Relaxed surfaces of Hf3UC4 (C2/m)

Miller indices refer to the conventional cell with roughly a = 9.4 Å, b = 9.4 Å, c = 14.3 Å, beta = 90.0°. A slab's termination, or an adsorbate's site, needn't be the most stable one. Unless it was free, the lattice is the bulk crystal's, which may come from another functional.

A (001) slab with NH added as an adsorbate (C24HHf18NU6), relaxed in RPBE with the first 32 atoms held:
50
Lattice="6.7249 0 0 -0.0068 6.7249 0 0 0 27.2965" pbc="T T F"
U 4.215 0.853 6.477
U 0.849 4.216 6.477
U 4.211 4.216 6.5
C 2.512 2.514 6.602
C 5.916 2.513 6.602
C 2.507 5.918 6.602
C 5.912 5.918 6.602
Hf 0.853 0.854 6.774
C 4.214 0.854 8.81
C 0.85 4.215 8.81
C 4.211 4.215 8.8
C 0.853 0.854 8.932
Hf 2.528 2.53 8.974
Hf 5.899 2.53 8.973
Hf 2.524 5.901 8.973
Hf 5.895 5.901 8.971
C 2.536 2.538 11.232
C 5.891 2.538 11.233
C 2.532 5.893 11.233
C 5.887 5.893 11.223
Hf 0.852 0.853 11.257
Hf 4.215 0.853 11.256
Hf 0.849 4.216 11.256
Hf 4.212 4.216 11.255
Hf 2.532 2.534 13.541
Hf 5.895 2.534 13.541
Hf 2.528 5.897 13.541
Hf 5.892 5.897 13.54
C 0.856 0.857 13.574
C 4.211 0.857 13.563
C 0.853 4.212 13.563
C 4.208 4.212 13.564
Hf 0.858 0.859 15.82
Hf 4.215 0.85 15.822
Hf 0.846 4.216 15.822
Hf 4.205 4.209 15.849
C 5.893 5.899 15.859
C 2.532 2.534 15.98
C 5.891 2.536 15.989
C 2.53 5.894 15.989
Hf 5.936 5.942 17.994
C 0.847 0.848 18.182
C 4.234 0.815 18.195
C 0.811 4.235 18.195
C 4.329 4.334 18.188
U 2.529 2.531 18.309
U 5.887 2.527 18.326
U 2.521 5.889 18.326
N 3.949 3.953 19.533
H 4.424 4.428 20.312

A (001) slab with NH2 added as an adsorbate (C24H2Hf18NU6), relaxed in RPBE with the first 32 atoms held:
51
Lattice="6.7249 0 0 -0.0068 6.7249 0 0 0 27.2965" pbc="T T F"
U 4.215 0.853 6.477
U 0.849 4.216 6.477
U 4.211 4.216 6.5
C 2.512 2.514 6.602
C 5.916 2.513 6.602
C 2.507 5.918 6.602
C 5.912 5.918 6.602
Hf 0.853 0.854 6.774
C 4.214 0.854 8.81
C 0.85 4.215 8.81
C 4.211 4.215 8.8
C 0.853 0.854 8.932
Hf 2.528 2.53 8.974
Hf 5.899 2.53 8.973
Hf 2.524 5.901 8.973
Hf 5.895 5.901 8.971
C 2.536 2.538 11.232
C 5.891 2.538 11.233
C 2.532 5.893 11.233
C 5.887 5.893 11.223
Hf 0.852 0.853 11.257
Hf 4.215 0.853 11.256
Hf 0.849 4.216 11.256
Hf 4.212 4.216 11.255
Hf 2.532 2.534 13.541
Hf 5.895 2.534 13.541
Hf 2.528 5.897 13.541
Hf 5.892 5.897 13.54
C 0.856 0.857 13.574
C 4.211 0.857 13.563
C 0.853 4.212 13.563
C 4.208 4.212 13.564
Hf 0.85 0.868 15.84
Hf 4.217 0.859 15.823
Hf 0.847 4.201 15.839
Hf 4.213 4.21 15.821
C 5.898 5.896 15.859
C 2.535 2.535 15.994
C 5.889 2.535 15.986
C 2.52 5.896 15.98
Hf 5.896 5.897 18.01
C 4.227 0.757 18.137
C 4.223 4.312 18.137
C 0.837 0.853 18.223
C 0.833 4.216 18.222
U 2.53 5.897 18.309
U 2.594 2.535 18.388
U 5.817 2.534 18.401
N 4.173 2.533 20.362
H 4.199 1.709 20.972
H 4.196 3.355 20.975

A (001) slab with NH2 added as an adsorbate (C24H2Hf18NU6), relaxed in RPBE with the first 32 atoms held:
51
Lattice="6.7249 0 0 -0.0068 6.7249 0 0 0 27.2965" pbc="T T F"
U 4.215 0.853 6.477
U 0.849 4.216 6.477
U 4.211 4.216 6.5
C 2.512 2.514 6.602
C 5.916 2.513 6.602
C 2.507 5.918 6.602
C 5.912 5.918 6.602
Hf 0.853 0.854 6.774
C 4.214 0.854 8.81
C 0.85 4.215 8.81
C 4.211 4.215 8.8
C 0.853 0.854 8.932
Hf 2.528 2.53 8.974
Hf 5.899 2.53 8.973
Hf 2.524 5.901 8.973
Hf 5.895 5.901 8.971
C 2.536 2.538 11.232
C 5.891 2.538 11.233
C 2.532 5.893 11.233
C 5.887 5.893 11.223
Hf 0.852 0.853 11.257
Hf 4.215 0.853 11.256
Hf 0.849 4.216 11.256
Hf 4.212 4.216 11.255
Hf 2.532 2.534 13.541
Hf 5.895 2.534 13.541
Hf 2.528 5.897 13.541
Hf 5.892 5.897 13.54
C 0.856 0.857 13.574
C 4.211 0.857 13.563
C 0.853 4.212 13.563
C 4.208 4.212 13.564
Hf 0.844 0.859 15.831
Hf 4.224 0.859 15.83
Hf 0.84 4.211 15.83
Hf 4.221 4.21 15.828
C 5.891 5.896 15.865
C 2.533 2.535 16.003
C 5.894 2.535 15.969
C 2.529 5.896 15.98
Hf 5.891 5.897 18.018
C 0.86 0.811 18.181
C 4.208 0.81 18.181
C 0.856 4.259 18.18
C 4.204 4.257 18.181
U 2.532 2.535 18.323
U 2.529 5.897 18.318
U 5.895 2.535 18.432
N 5.9 2.533 20.705
H 5.911 1.709 21.311
H 5.894 3.355 21.314
